Relaxed surfaces of GaNiPd2Te2 (P63/mmc)

Miller indices refer to the conventional cell with roughly a = 4.1 Å, c = 17.0 Å. A slab's termination, or an adsorbate's site, needn't be the most stable one. Unless it was free, the lattice is the bulk crystal's, which may come from another functional.

A (0001) slab (2 Ga, 2 Ni, 4 Pd and 4 Te atoms), relaxed in r2SCAN:
12
Lattice="4.1315 0 0 -2.0657 3.578 0 0 0 27.7837" pbc="T T F"
Te 2.066 1.193 7.144
Pd 0 0 8.338
Ni 2.066 1.193 9.731
Ga 0 2.385 9.738
Pd 0 0 11.142
Te 2.066 1.193 12.333
Te 0 2.385 15.451
Pd 0 0 16.642
Ga 2.066 1.193 18.045
Ni 0 2.385 18.053
Pd 0 0 19.446
Te 0 2.385 20.64
